Relaxed structures: In0.25Ga0.75Sb/InP0.3125Sb0.6875 on In0.25Ga0.75Sb(001)

Each layer is strained to the substrate's lattice, and an alloy is one quasirandom cell.

Bulk InP0.3125Sb0.6875, strained in its (001) plane (16 In, 5 P and 11 Sb atoms), relaxed in r2SCAN+rVV10:
32
Lattice="8.7879 0 0 0 8.7879 0 0 0 12.8751" pbc="T T T"
In 8.787 4.409 0.828
In 4.394 4.389 0.867
In 4.216 0 0.984
In 0.16 8.768 0.953
Sb 2.174 4.408 2.527
Sb 6.614 4.424 2.533
Sb 6.603 8.765 2.523
P 2.167 8.751 2.559
In 2.079 2.067 4.033
In 2.184 6.694 4.145
In 6.754 2.211 4.185
In 6.593 6.582 4.291
P 0.071 2.204 5.642
Sb 4.366 2.204 5.632
P 0.042 6.59 5.631
P 4.343 6.577 5.621
In 0.024 8.786 7.002
In 0.127 4.408 7.094
In 4.39 8.642 7.113
In 4.252 4.529 7.201
P 2.165 4.426 8.703
Sb 6.607 4.419 8.748
Sb 6.627 8.767 8.728
Sb 2.176 8.779 8.751
In 2.194 2.36 10.252
In 2.175 6.448 10.283
In 6.582 2.175 10.431
In 6.604 6.618 10.469
Sb 0.056 2.176 12.062
Sb 4.326 2.178 12.068
Sb 0.062 6.613 12.068
Sb 4.328 6.607 12.074

A superlattice of the two layers (17 Ga, 31 In, 9 P and 39 Sb atoms), relaxed in r2SCAN:
96
Lattice="8.7879 0 0 0 8.7879 0 0 0 37.9577" pbc="T T T"
Ga 8.778 4.409 0.602
In 8.75 0.002 0.678
Ga 4.402 4.564 0.74
Ga 4.439 8.625 0.793
Sb 2.162 4.437 2.137
Sb 2.264 8.753 2.24
Sb 6.619 4.419 2.253
Sb 6.534 8.766 2.399
In 2.214 2.229 3.841
Ga 6.57 2.231 3.844
In 2.16 6.565 3.926
Ga 6.617 6.557 3.861
Sb 4.48 2.212 5.484
Sb 8.7 2.202 5.457
Sb 4.504 6.573 5.455
Sb 8.665 6.585 5.517
Ga 8.733 0.005 6.995
Ga 4.443 4.409 6.973
Ga 8.733 4.388 6.998
Ga 4.446 8.769 6.973
Sb 2.211 4.465 8.413
Sb 2.2 8.708 8.441
Sb 6.569 4.385 8.545
Sb 6.584 0.008 8.57
Ga 2.216 6.565 10.034
Ga 6.578 6.573 10.047
In 2.216 2.212 10.069
Ga 6.568 2.214 10.066
Sb 8.776 6.502 11.528
Sb 8.678 2.29 11.625
Sb 4.415 6.581 11.601
Sb 4.501 2.204 11.695
Ga 4.458 8.768 13.145
Ga 4.457 4.412 13.183
Ga 8.709 4.422 13.186
In 8.739 8.762 13.174
Sb 2.308 0.007 14.645
Sb 2.193 4.388 14.573
Sb 6.575 4.415 14.839
Sb 6.493 8.766 14.843
In 2.211 2.218 16.327
In 2.25 6.57 16.297
Ga 6.562 2.169 16.365
Ga 6.54 6.615 16.392
Sb 8.708 2.137 17.933
Sb 8.73 6.654 17.861
Sb 4.459 2.163 17.985
Sb 4.453 6.608 18.012
In 8.751 4.434 19.508
In 4.438 4.374 19.663
In 0.087 8.742 19.726
In 4.279 0.002 19.794
Sb 2.146 4.41 21.227
Sb 6.653 4.431 21.325
P 2.154 8.746 21.284
Sb 6.61 8.76 21.384
In 2.066 2.072 22.766
In 2.178 6.684 22.889
In 6.771 2.231 22.997
In 6.597 6.564 23.114
P 0.095 2.207 24.432
Sb 4.349 2.212 24.393
P 0.061 6.582 24.423
P 4.327 6.567 24.404
In 0.037 8.784 25.79
In 0.137 4.406 25.894
In 4.379 8.647 25.886
In 4.248 4.522 25.993
P 2.169 4.424 27.506
Sb 6.608 4.416 27.547
Sb 2.179 8.781 27.549
Sb 6.626 8.768 27.505
In 2.19 2.362 29.055
In 2.177 6.448 29.079
In 6.592 2.165 29.233
In 6.612 6.626 29.268
Sb 0.064 2.184 30.881
Sb 4.324 2.164 30.863
Sb 0.073 6.607 30.879
Sb 4.327 6.619 30.868
In 0.007 4.413 32.543
In 4.388 4.388 32.514
In 0.193 8.766 32.642
In 4.192 8.787 32.675
Sb 2.207 4.41 34.231
Sb 6.583 4.428 34.2
Sb 6.607 8.765 34.16
P 2.17 8.76 34.298
In 2.1 2.09 35.785
In 6.717 2.198 35.826
In 6.577 6.602 35.936
In 2.204 6.679 35.883
P 0.011 2.279 37.302
P 8.783 6.52 37.297
Sb 4.408 2.171 37.397
P 4.4 6.624 37.378
